Relaxed structures: Pnma LaRhO3(100) on Fm-3m SnTe(110)

2 cells of LaRhO3(100) on 3 of SnTe(110), with [010] along [1-1-2]; the film is strained by −0.5% and −1.5% in the plane and +1.3% along its normal. The learned potential PET-MAD placed the film on the substrate, for up to three pairs of terminations. DFT then relaxed up to 6 Å on each side of the interface, with the rest of the substrate held and the rest of the film rigid, and the same atoms of each slab alone.

The interface (32 La, 96 O, 32 Rh, 30 Sn and 30 Te atoms), relaxed in r2SCAN+rVV10:
220
Lattice="4.4811 6.3372 0 -8.9622 6.3372 0 0 0 60.48" pbc="T T F"
Te -6.725 6.263 7.722
Te -2.244 6.263 7.722
Te 2.237 6.263 7.722
Sn -2.241 3.332 7.817
Sn 2.24 3.332 7.817
Sn -2.241 9.669 7.817
Te -0.003 3.12 9.829
Sn -4.478 6.334 9.754
Sn 0.003 6.334 9.754
Te -4.484 9.457 9.829
Te -0.003 9.457 9.829
Sn -4.478 12.671 9.754
Sn -2.24 3.169 12.207
Sn 2.241 3.169 12.207
Te -6.722 6.337 12.207
Te -2.24 6.337 12.207
Te 2.24 6.337 12.207
Sn -2.24 9.506 12.207
Sn 0 0 14.447
Te -4.481 3.169 14.447
Te 0 3.169 14.447
Sn -4.481 6.337 14.447
Sn 0 6.337 14.447
Te -4.481 9.506 14.447
Sn -2.24 3.169 16.688
Sn 2.24 3.169 16.688
Te -6.722 6.337 16.688
Te -2.24 6.337 16.688
Te 2.24 6.337 16.688
Sn -2.24 9.506 16.688
Sn 0 0 18.928
Te -4.481 3.169 18.928
Te 0 3.169 18.928
Sn -4.481 6.337 18.928
Sn 0 6.337 18.928
Te -4.481 9.506 18.928
Sn -2.24 3.169 21.169
Sn 2.241 3.169 21.169
Te -6.722 6.337 21.169
Te -2.24 6.337 21.169
Te 2.24 6.337 21.169
Sn -2.24 9.506 21.169
Te -4.442 3.211 23.33
Te 0.072 3.191 23.412
Te -4.547 9.528 23.416
Sn -4.496 6.352 23.529
Sn -8.948 6.339 23.594
Sn 0.04 6.379 23.571
Sn -2.512 3.009 25.545
Te -2.291 6.417 25.536
Sn -6.701 9.261 25.486
Te -6.695 6.326 25.56
Te 2.259 6.382 25.622
Sn -3.134 8.953 26.757
Te -0.327 9.542 27.508
Sn -2.264 4.675 28.628
Sn 0.624 6.87 28.763
Te -1.077 1.988 28.982
Sn -3.293 11.572 29.177
Te -4.106 7.693 29.384
O -7.584 7.065 30.321
O -5.026 10.872 30.278
O -0.474 7.548 30.402
O -3.046 4.114 30.476
La 1.683 3.333 30.763
O -0.439 4.775 30.821
O -2.27 10.882 30.947
Rh -1.534 3.097 31.395
Rh 0.828 6.323 31.42
Rh -3.934 9.54 31.427
Rh -6.039 6.517 31.487
La -2.263 6.238 31.722
La -0.374 9.534 31.742
O -5.595 8.462 31.844
La 4.023 6.394 31.898
O 2.035 7.787 32.061
O 0.164 2.516 32.513
O 1.94 4.961 32.541
O -4.408 5.828 32.649
O -2.652 8.365 32.624
O -2.403 3.82 33.227
O -7.139 6.629 33.2
O -4.373 10.558 33.211
O -0.178 7.209 33.254
La -0.164 4.67 33.959
La -4.83 7.969 34.046
O -0.794 9.882 34.087
Rh 0.734 1.63 34.327
Rh 2.982 4.804 34.344
O 3.617 6.726 34.28
Rh -3.748 4.868 34.378
Rh -1.569 8.016 34.415
O -2.16 6.093 34.497
La 1.714 8.084 34.632
O -6.697 9.265 34.577
La -2.693 11.184 34.749
O -0.431 2.926 35.521
O 1.37 5.493 35.527
O -4.941 6.103 35.546
O -3.16 8.693 35.576
O -3.124 3.913 36.094
O -7.605 7.082 36.094
O -0.449 7.706 36.094
O -4.93 10.875 36.094
La 1.735 3.314 36.894
La -2.746 6.483 36.894
O 2.27 7.694 37.096
O -2.211 10.862 37.096
Rh -1.546 3.261 37.263
Rh -6.027 6.429 37.263
Rh 0.694 6.43 37.262
Rh -3.787 9.599 37.262
O -0.879 5.167 37.428
O -5.36 8.335 37.428
La 4.136 6.375 37.625
La -0.345 9.544 37.625
O 0.04 2.6 38.429
O 1.845 5.153 38.427
O -4.441 5.769 38.429
O -2.636 8.322 38.427
O -2.643 3.57 38.99
O -7.124 6.738 38.99
O 0.037 7.352 38.994
O -4.444 10.521 38.994
La -0.343 4.79 39.794
La -4.824 7.958 39.794
O 3.605 6.749 39.987
O -0.876 9.918 39.987
Rh 0.696 1.677 40.157
Rh -3.785 4.846 40.157
Rh 2.938 4.844 40.158
Rh -1.543 8.013 40.158
O -2.209 6.109 40.326
O -6.69 9.277 40.326
La 1.739 8.066 40.524
La -2.742 11.234 40.524
O -0.452 2.955 41.327
O 1.352 5.505 41.324
O -4.933 6.123 41.327
O -3.129 8.674 41.324
O -3.124 3.913 41.888
O -7.605 7.082 41.888
O -0.449 7.706 41.888
O -4.93 10.875 41.888
La 1.735 3.314 42.688
La -2.746 6.483 42.688
O 2.27 7.694 42.89
O -2.211 10.862 42.89
Rh -1.546 3.261 43.057
Rh -6.027 6.429 43.057
Rh 0.694 6.43 43.056
Rh -3.787 9.599 43.056
O -0.879 5.167 43.222
O -5.36 8.335 43.222
La 4.136 6.375 43.419
La -0.345 9.544 43.419
O 0.04 2.6 44.222
O 1.845 5.153 44.221
O -4.441 5.769 44.222
O -2.636 8.322 44.221
O -2.643 3.57 44.784
O -7.124 6.738 44.784
O 0.037 7.352 44.787
O -4.444 10.521 44.787
La -0.343 4.79 45.588
La -4.824 7.958 45.588
O 3.605 6.749 45.781
O -0.876 9.918 45.781
Rh 0.696 1.677 45.951
Rh -3.785 4.846 45.951
Rh 2.938 4.844 45.952
Rh -1.543 8.013 45.952
O -2.209 6.109 46.119
O -6.69 9.277 46.119
La 1.739 8.066 46.318
La -2.742 11.234 46.318
O -0.452 2.955 47.121
O 1.352 5.505 47.118
O -4.933 6.123 47.121
O -3.129 8.674 47.118
O -3.11 3.92 47.68
O -7.591 7.089 47.68
O -0.451 7.686 47.681
O -4.932 10.855 47.681
La 1.784 3.284 48.452
La -2.697 6.453 48.452
O 2.273 7.692 48.678
O -2.208 10.861 48.678
Rh -1.539 3.26 48.892
Rh -6.02 6.428 48.892
Rh 0.698 6.425 48.891
Rh -3.783 9.593 48.891
O -0.861 5.156 49.157
La 4.176 6.344 49.228
O -5.342 8.324 49.157
La -0.305 9.512 49.228
O 0.056 2.516 49.895
O 1.924 5.167 49.898
O -4.425 5.684 49.895
O -2.557 8.336 49.898
O -2.635 3.584 50.615
O -7.116 6.752 50.615
O 0.028 7.348 50.617
O -4.453 10.516 50.617
La -0.382 4.816 51.551
O 3.645 6.72 51.585
La -4.864 7.985 51.551
O -0.836 9.888 51.585
Rh 0.626 1.833 51.681
Rh 2.765 4.858 51.682
Rh -3.855 5.001 51.681
Rh -1.716 8.026 51.682
O -2.337 6.198 51.97
O -6.818 9.367 51.97
La 1.83 8.003 52.127
La -2.651 11.172 52.127
O -0.683 2.833 52.75
O 1.385 5.763 52.751
O -5.165 6.001 52.75
O -3.096 8.932 52.751

The strained slab of Pnma LaRhO3(100) alone (32 La, 96 O and 32 Rh atoms), relaxed in r2SCAN+rVV10:
160
Lattice="4.4811 6.3372 0 -8.9622 6.3372 0 0 0 35.84" pbc="T T F"
O -3.165 4.236 6.783
O -7.646 7.408 6.781
O -0.757 7.641 6.783
O -5.241 10.809 6.781
La 1.713 3.34 7.359
La -2.761 6.504 7.364
O 2.1 7.82 7.582
O -2.384 10.991 7.58
Rh -1.778 3.338 7.848
Rh -6.259 6.511 7.847
Rh 0.551 6.634 7.848
Rh -3.933 9.801 7.848
O -0.976 5.242 8.015
La 4.029 6.456 8
O -5.466 8.417 8.021
La -0.456 9.627 7.999
O -0.004 2.639 8.939
O 1.802 5.193 8.938
O -4.486 5.809 8.939
O -2.681 8.362 8.938
O -2.593 3.6 9.625
O -7.075 6.768 9.624
O 0.032 7.313 9.626
O -4.448 10.483 9.625
La -0.339 4.791 10.316
La -4.821 7.961 10.318
O 3.607 6.755 10.405
O -0.874 9.923 10.405
Rh 0.684 1.697 10.645
Rh -3.798 4.866 10.645
Rh 2.919 4.86 10.645
Rh -1.563 8.029 10.645
O -2.233 6.131 10.855
O -6.714 9.3 10.857
La 1.762 8.058 11.076
La -2.719 11.227 11.076
O -0.464 2.946 11.857
O 1.358 5.525 11.856
O -4.945 6.114 11.857
O -3.123 8.694 11.856
O -3.139 3.932 12.407
O -7.62 7.101 12.407
O -0.465 7.725 12.408
O -4.946 10.894 12.408
La 1.72 3.333 13.207
La -2.761 6.501 13.207
O 2.255 7.712 13.41
O -2.226 10.881 13.41
Rh -1.561 3.279 13.576
Rh -6.042 6.448 13.576
Rh 0.679 6.449 13.575
Rh -3.802 9.617 13.575
O -0.894 5.185 13.742
O -5.375 8.354 13.742
La 4.121 6.394 13.939
La -0.36 9.562 13.939
O 0.025 2.619 14.742
O 1.83 5.172 14.741
O -4.456 5.787 14.742
O -2.651 8.341 14.741
O -2.658 3.588 15.303
O -7.139 6.757 15.303
O 0.022 7.371 15.307
O -4.459 10.539 15.307
La -0.358 4.808 16.107
La -4.839 7.977 16.107
O 3.59 6.768 16.301
O -0.891 9.936 16.301
Rh 0.681 1.696 16.471
Rh -3.8 4.864 16.471
Rh 2.922 4.863 16.472
Rh -1.559 8.031 16.472
O -2.225 6.127 16.639
O -6.706 9.296 16.639
La 1.724 8.084 16.837
La -2.757 11.253 16.837
O -0.467 2.973 17.64
O 1.336 5.524 17.637
O -4.948 6.142 17.64
O -3.145 8.692 17.637
O -3.139 3.932 18.201
O -7.62 7.101 18.201
O -0.465 7.725 18.201
O -4.946 10.894 18.201
La 1.72 3.333 19.001
La -2.761 6.501 19.001
O 2.255 7.712 19.203
O -2.226 10.881 19.203
Rh -1.561 3.279 19.37
Rh -6.042 6.448 19.37
Rh 0.679 6.449 19.369
Rh -3.802 9.617 19.369
O -0.894 5.185 19.536
O -5.375 8.354 19.536
La 4.121 6.394 19.733
La -0.36 9.562 19.733
O 0.025 2.619 20.536
O 1.83 5.172 20.535
O -4.456 5.787 20.536
O -2.651 8.341 20.535
O -2.658 3.588 21.097
O -7.139 6.757 21.097
O 0.022 7.371 21.101
O -4.459 10.539 21.101
La -0.358 4.808 21.901
La -4.839 7.977 21.901
O 3.59 6.768 22.095
O -0.891 9.936 22.095
Rh 0.681 1.696 22.265
Rh -3.8 4.864 22.265
Rh 2.922 4.863 22.266
Rh -1.559 8.031 22.266
O -2.225 6.127 22.433
O -6.706 9.296 22.433
La 1.724 8.084 22.631
La -2.757 11.253 22.631
O -0.467 2.973 23.434
O 1.336 5.524 23.431
O -4.948 6.142 23.434
O -3.145 8.692 23.431
O -3.125 3.939 23.994
O -7.606 7.107 23.994
O -0.466 7.704 23.994
O -4.947 10.873 23.994
La 1.768 3.303 24.766
La -2.713 6.471 24.766
O 2.257 7.71 24.992
O -2.223 10.879 24.992
Rh -1.554 3.278 25.205
Rh -6.035 6.447 25.205
Rh 0.683 6.443 25.205
Rh -3.798 9.612 25.205
O -0.876 5.174 25.47
La 4.161 6.362 25.541
O -5.357 8.343 25.47
La -0.32 9.531 25.541
O 0.041 2.534 26.209
O 1.909 5.186 26.212
O -4.44 5.703 26.209
O -2.572 8.354 26.212
O -2.651 3.602 26.928
O -7.132 6.771 26.928
O 0.013 7.366 26.93
O -4.468 10.535 26.93
La -0.398 4.835 27.865
O 3.63 6.738 27.898
La -4.879 8.003 27.865
O -0.851 9.907 27.898
Rh 0.611 1.851 27.994
Rh 2.749 4.876 27.996
Rh -3.87 5.02 27.994
Rh -1.732 8.045 27.996
O 2.129 3.048 28.283
O -2.352 6.217 28.283
La 1.815 8.022 28.44
La -2.666 11.191 28.44
O -0.699 2.851 29.064
O 1.37 5.782 29.065
O -5.18 6.02 29.064
O -3.111 8.95 29.065

The interface (32 La, 96 O, 32 Rh, 30 Sn and 30 Te atoms), relaxed in r2SCAN+rVV10:
220
Lattice="4.4811 6.3372 0 -8.9622 6.3372 0 0 0 57.6" pbc="T T F"
Te -6.725 6.263 6.631
Te -2.244 6.263 6.631
Te 2.237 6.263 6.631
Sn -2.241 3.332 6.727
Sn 2.24 3.332 6.727
Sn -2.241 9.669 6.727
Te -0.003 3.12 8.739
Sn -4.478 6.334 8.664
Sn 0.003 6.334 8.664
Te -4.484 9.457 8.739
Te -0.003 9.457 8.739
Sn -4.478 12.671 8.664
Sn -2.24 3.169 11.116
Sn 2.241 3.169 11.116
Te -6.722 6.337 11.116
Te -2.24 6.337 11.116
Te 2.24 6.337 11.116
Sn -2.24 9.506 11.116
Sn 0 0 13.357
Te -4.481 3.169 13.357
Te 0 3.169 13.357
Sn -4.481 6.337 13.357
Sn 0 6.337 13.357
Te -4.481 9.506 13.357
Sn -2.24 3.169 15.597
Sn 2.24 3.169 15.597
Te -6.722 6.337 15.597
Te -2.24 6.337 15.597
Te 2.24 6.337 15.597
Sn -2.24 9.506 15.597
Sn 0 0 17.838
Te -4.481 3.169 17.838
Te 0 3.169 17.838
Sn -4.481 6.337 17.838
Sn 0 6.337 17.838
Te -4.481 9.506 17.838
Sn -2.24 3.169 20.079
Sn 2.241 3.169 20.079
Te -6.722 6.337 20.079
Te -2.24 6.337 20.079
Te 2.24 6.337 20.079
Sn -2.24 9.506 20.079
Te -0.069 9.501 22.245
Te 0.009 3.156 22.287
Sn -4.468 6.311 22.29
Te -4.344 9.473 22.34
Sn 4.319 6.338 22.41
Sn -0.005 6.347 22.459
Te -2.329 6.295 24.483
Te -6.72 6.35 24.5
Sn -2.234 9.43 24.495
Sn -2.062 3.102 24.557
Te 2.189 6.322 24.579
Sn 2.207 3.241 24.699
Te 0.014 3.165 26.538
Te -4.561 9.25 26.872
Sn -8.59 6.196 26.951
Sn -5.186 6.354 27.096
Sn -0.684 6.365 27.09
Te -3.741 3.409 27.205
O -6.862 5.218 27.797
O -2.563 1.855 27.956
O -2.263 6.851 28.415
O 2.095 3.853 28.623
O -5.857 7.307 29.097
La -2.009 9.317 29.229
La 2.359 6.108 29.256
Rh -7.589 6.182 29.447
Rh -5.286 9.311 29.444
Rh -3.05 2.939 29.639
O -1.422 4.144 29.619
Rh -0.81 6.053 29.68
O -4.66 11.232 29.832
O -0.17 8.023 29.877
La 0.474 2.836 29.969
La -3.933 6.025 30.137
O -3.612 8.53 30.704
O -1.839 1.56 30.837
O -6.18 4.73 30.774
O 0.822 5.426 30.851
O -8.103 7.023 31.291
O -6.272 9.512 31.343
O -3.593 3.865 31.397
O -1.872 6.404 31.503
La -3.979 10.77 32.093
La 0.459 7.597 32.203
O -0.012 3.182 32.329
O -4.558 6.405 32.372
Rh -0.714 1.289 32.518
Rh -5.196 4.47 32.534
Rh 1.553 4.461 32.531
Rh -2.982 7.679 32.569
O 3.121 5.72 32.729
O -1.394 8.919 32.733
La -1.864 4.493 32.916
La -6.442 7.724 32.913
O -2.298 1.967 33.714
O -6.803 5.159 33.686
O 0.384 5.737 33.716
O -4.145 8.974 33.706
O 0.371 1.02 34.274
O 2.178 3.564 34.274
O -4.109 4.188 34.274
O -2.303 6.732 34.274
La 2.556 6.133 35.074
La -1.925 9.302 35.074
O -1.39 4.175 35.276
O -5.871 7.344 35.276
Rh -2.966 2.912 35.442
Rh -7.447 6.08 35.442
Rh -0.725 6.08 35.443
Rh -5.206 9.248 35.443
O -0.058 7.986 35.608
O -4.539 11.154 35.608
La 0.476 2.857 35.805
La -4.005 6.025 35.805
O -1.815 1.635 36.607
O -6.296 4.804 36.607
O 0.861 5.419 36.609
O -3.62 8.588 36.609
O -3.623 3.834 37.173
O -1.822 6.389 37.17
O -8.104 7.002 37.173
O -6.303 9.557 37.17
La 0.478 7.609 37.974
La -4.003 10.777 37.974
O -0.055 3.231 38.167
O -4.536 6.399 38.167
Rh -0.723 1.326 38.338
Rh -5.204 4.494 38.338
Rh 1.517 4.496 38.337
Rh -2.964 7.665 38.337
O 3.092 5.759 38.506
O -1.389 8.928 38.506
La -1.921 4.548 38.704
La -6.402 7.716 38.704
O -2.309 1.987 39.504
O -6.79 5.155 39.504
O 0.369 5.773 39.507
O -4.112 8.942 39.507
O 0.371 1.02 40.068
O 2.178 3.564 40.068
O -4.109 4.188 40.068
O -2.303 6.732 40.068
La 2.556 6.133 40.868
La -1.925 9.302 40.868
O -1.39 4.175 41.07
O -5.871 7.344 41.07
Rh -2.966 2.912 41.236
Rh -7.447 6.08 41.236
Rh -0.725 6.08 41.237
Rh -5.206 9.248 41.237
O -0.058 7.986 41.402
O -4.539 11.154 41.402
La 0.476 2.857 41.599
La -4.005 6.025 41.599
O -1.815 1.635 42.401
O -6.296 4.804 42.401
O 0.861 5.419 42.402
O -3.62 8.588 42.402
O -3.623 3.834 42.967
O -1.822 6.389 42.964
O -8.104 7.002 42.967
O -6.303 9.557 42.964
La 0.478 7.609 43.768
La -4.003 10.777 43.768
O -0.055 3.231 43.961
O -4.536 6.399 43.961
Rh -0.723 1.326 44.132
Rh -5.204 4.494 44.132
Rh 1.517 4.496 44.131
Rh -2.964 7.665 44.131
O 3.092 5.759 44.3
O -1.389 8.928 44.3
La -1.921 4.548 44.498
La -6.402 7.716 44.498
O -2.309 1.987 45.298
O -6.79 5.155 45.298
O 0.369 5.773 45.301
O -4.112 8.942 45.301
O 0.369 1.01 45.844
O -4.112 4.179 45.844
O 2.203 3.602 45.867
O -2.278 6.771 45.867
La 2.574 6.171 46.683
La -1.907 9.34 46.683
O -1.423 4.171 46.855
O -5.904 7.34 46.855
Rh -3.001 2.877 47.026
Rh -7.482 6.045 47.026
Rh -0.73 6.092 47.072
Rh -5.211 9.261 47.072
La 0.486 2.912 47.328
La -3.995 6.081 47.328
O -0.091 7.992 47.375
O -4.572 11.161 47.375
O 0.855 5.315 48.093
O -3.626 8.483 48.093
O -2.03 1.613 48.366
O -6.511 4.782 48.366
O -3.575 4.051 48.499
O -8.056 7.219 48.499
O -1.776 6.397 48.828
O -6.257 9.565 48.828
Rh -0.576 0.955 49.776
O 0.04 2.976 49.808
Rh -5.057 4.123 49.776
O -4.441 6.145 49.808
La 0.41 7.523 49.819
La -4.071 10.692 49.819
Rh 1.394 4.517 49.851
Rh -3.087 7.685 49.851
La -1.82 4.357 50.174
La -6.301 7.525 50.174
O 2.787 5.835 50.258
O -1.694 9.004 50.258
O 0.094 5.534 50.948
O -4.387 8.703 50.948
O -3.673 3.238 50.965
O -8.154 6.407 50.965

The strained slab of Pnma LaRhO3(100) alone (32 La, 96 O and 32 Rh atoms), relaxed in r2SCAN+rVV10:
160
Lattice="4.4811 6.3372 0 -8.9622 6.3372 0 0 0 35.84" pbc="T T F"
O -1.321 1.855 6.741
O -5.8 5.025 6.74
O 2.231 3.853 6.759
O -2.25 7.021 6.758
O -1.614 4.413 7.413
O -6.096 7.582 7.413
La 2.693 6.063 7.514
La -1.794 9.232 7.508
Rh -2.604 2.881 7.932
La 0.474 2.893 7.912
Rh -7.083 6.049 7.932
La -4.007 6.059 7.913
Rh -0.843 6.149 7.857
O 0.13 7.987 7.946
Rh -5.323 9.316 7.857
O -4.346 11.151 7.944
O 0.825 5.359 8.901
O -3.656 8.526 8.9
O -2.009 1.503 9.203
O -6.488 4.67 9.201
O -3.673 3.993 9.387
O -8.156 7.162 9.384
O -1.738 6.419 9.609
O -6.218 9.588 9.609
O -0.081 3.24 10.354
O -4.563 6.409 10.354
La 0.404 7.579 10.389
La -4.075 10.745 10.388
Rh 1.488 4.485 10.645
Rh -2.993 7.652 10.645
Rh -0.724 1.355 10.688
Rh -5.205 4.523 10.688
O 3.062 5.78 10.858
O -1.421 8.949 10.86
La -1.97 4.51 11.034
La -6.452 7.678 11.034
O -2.318 1.986 11.866
O -6.799 5.156 11.865
O 0.342 5.717 11.856
O -4.14 8.885 11.856
O 0.356 1.007 12.412
O 2.162 3.551 12.411
O -4.125 4.176 12.412
O -2.319 6.72 12.411
La 2.54 6.12 13.212
La -1.941 9.289 13.212
O -1.406 4.163 13.414
O -5.887 7.331 13.414
Rh -2.982 2.899 13.579
Rh -7.463 6.068 13.579
Rh -0.741 6.067 13.58
Rh -5.222 9.236 13.58
O -0.074 7.973 13.746
O -4.555 11.141 13.746
La 0.46 2.844 13.943
La -4.021 6.013 13.943
O -1.831 1.622 14.745
O -6.312 4.791 14.745
O 0.845 5.406 14.746
O -3.636 8.575 14.746
O -3.639 3.821 15.311
O -1.838 6.376 15.307
O -8.12 6.99 15.311
O -6.319 9.545 15.307
La 0.462 7.596 16.111
La -4.019 10.765 16.111
O -0.071 3.218 16.305
O -4.552 6.387 16.305
Rh -0.738 1.313 16.476
Rh -5.219 4.482 16.476
Rh 1.501 4.483 16.475
Rh -2.98 7.652 16.475
O 3.077 5.746 16.643
O -1.404 8.915 16.643
La -1.937 4.535 16.841
La -6.418 7.704 16.841
O -2.324 1.974 17.641
O -6.805 5.143 17.641
O 0.353 5.761 17.645
O -4.128 8.929 17.645
O 0.356 1.007 18.206
O 2.162 3.551 18.205
O -4.125 4.176 18.206
O -2.319 6.72 18.205
La 2.54 6.12 19.006
La -1.941 9.289 19.006
O -1.406 4.163 19.208
O -5.887 7.331 19.208
Rh -2.982 2.899 19.373
Rh -7.463 6.068 19.373
Rh -0.741 6.067 19.374
Rh -5.222 9.236 19.374
O -0.074 7.973 19.54
O -4.555 11.141 19.54
La 0.46 2.844 19.737
La -4.021 6.013 19.737
O -1.831 1.622 20.539
O -6.312 4.791 20.539
O 0.845 5.406 20.54
O -3.636 8.575 20.54
O -3.639 3.821 21.105
O -1.838 6.376 21.101
O -8.12 6.99 21.105
O -6.319 9.545 21.101
La 0.462 7.596 21.905
La -4.019 10.765 21.905
O -0.071 3.218 22.099
O -4.552 6.387 22.099
Rh -0.738 1.313 22.27
Rh -5.219 4.482 22.27
Rh 1.501 4.483 22.269
Rh -2.98 7.652 22.269
O 3.077 5.746 22.437
O -1.404 8.915 22.437
La -1.937 4.535 22.635
La -6.418 7.704 22.635
O -2.324 1.974 23.435
O -6.805 5.143 23.435
O 0.353 5.761 23.438
O -4.128 8.929 23.438
O 0.353 0.998 23.981
O 2.187 3.589 24.004
O -4.128 4.166 23.981
O -2.294 6.758 24.004
La 2.558 6.159 24.821
La -1.923 9.327 24.821
O -1.439 4.159 24.993
O -5.92 7.327 24.993
Rh -3.017 2.864 25.163
Rh -7.498 6.033 25.163
Rh -0.746 6.079 25.21
Rh -5.227 9.248 25.21
La 0.47 2.9 25.465
La -4.011 6.068 25.465
O -0.107 7.979 25.512
O -4.588 11.148 25.512
O 0.839 5.302 26.231
O -3.642 8.471 26.231
O -2.045 1.601 26.503
O -6.526 4.769 26.503
O -3.591 4.038 26.637
O -8.072 7.207 26.637
O -1.792 6.384 26.965
O -6.273 9.553 26.965
Rh -0.592 0.942 27.914
O 0.024 2.963 27.945
Rh -5.073 4.111 27.914
O -4.457 6.132 27.945
Rh 1.378 4.504 27.989
La 0.394 7.511 27.956
Rh -3.103 7.673 27.989
La -4.087 10.679 27.956
La -1.836 4.344 28.311
La -6.317 7.513 28.311
O 2.771 5.822 28.395
O -1.71 8.991 28.395
O -3.689 3.226 29.103
O 0.078 5.521 29.086
O -8.17 6.394 29.103
O -4.403 8.69 29.086
